K2ZrI4Br2 (I4/m)

K2ZrI4Br2 was built from Rb2ZrCl4Br2 (I4/m; itself a constructed crystal) by replacing Rb by K, then replacing Cl by I.

We optimised the atoms and lattice with plane-wave HSE06 in VASP, keeping the symmetry. For comparison we relaxed it with r2SCAN (VASP) and the machine-learned potential SevenNet-0.

Computing times, on virtual CPUs of a shared Intel Xeon server
Method | k-points | One run
HSE06 (VASP) | 2×2×2 | not given
r2SCAN (VASP) | 5×5×5 | not given
rSCAN (Quantum ESPRESSO) | 5×5×5 | 8.4 min on 8 CPUs
TM (VASP) | 5×5×5 | not given
DD-r2SCANH (VASP) | 3×3×3 | not given
SevenNet-0 | n/a | under 1 s on 1 CPU
One run is the wall time to compute the 9-atom cell from scratch, at fixed geometry with those k-points, plus any analysis of its bands, orbitals and charges, which differs between methods. One run of DD-r2SCANH (VASP) leaves out the run for its permittivity. Semilocal runs correct the energies, forces and stresses of HSE06 (VASP) for a coarse k-mesh, and a single run's time leaves them out.

A machine-learned potential finds that this structure, once disturbed, distorts and gains at least 11 meV per atom. Spin-orbit coupling is left out of the properties listed below, though the crystal holds I. The formation energy's elemental references include the Br2 molecule and the I2 molecule. The HSE06 k-mesh is coarse, which can put its gap about 0.1 eV off.

Property | HSE06 | r2SCAN | SevenNet-0
Band gap (eV) | 3.02 | 2.35 | n/a
Formation energy (eV/atom) | −1.543 | −1.667 | −1.467
Volume per atom (Å³) | 41.59 | 40.37 | 42.25
Harmonic-mean hole mass (m_e) | n/a | 0.78 | n/a
Highest TO phonon at Γ (cm⁻¹) | n/a | n/a | 191

In HSE06 the gap is nearly direct; the valence edge is mainly I p; the conduction edge is mainly Zr d. LDA in the program GPAW disagrees on the volume per atom, giving 35.23 Å³. Local-orbital LDA in the program SIESTA disagrees on the volume per atom, giving 35.47 Å³.

At 0 K, HSE06 finds a vibration that is very soft or unstable.

The crystal is tetragonal (I4/m). Its primitive cell in fractional coordinates:
a, b, c = 8.057, 8.057, 8.057 Å; α, β, γ = 119.17°, 119.17°, 91.44°
I 0.2945 0.1942 0.4887
I 0.7055 0.8058 0.5113
I 0.1942 0.7055 0.8996
I 0.8058 0.2945 0.1004
Br 0.2309 0.2309 0
Br 0.7691 0.7691 0
K 0.75 0.25 0.5
K 0.25 0.75 0.5
Zr 0 0 0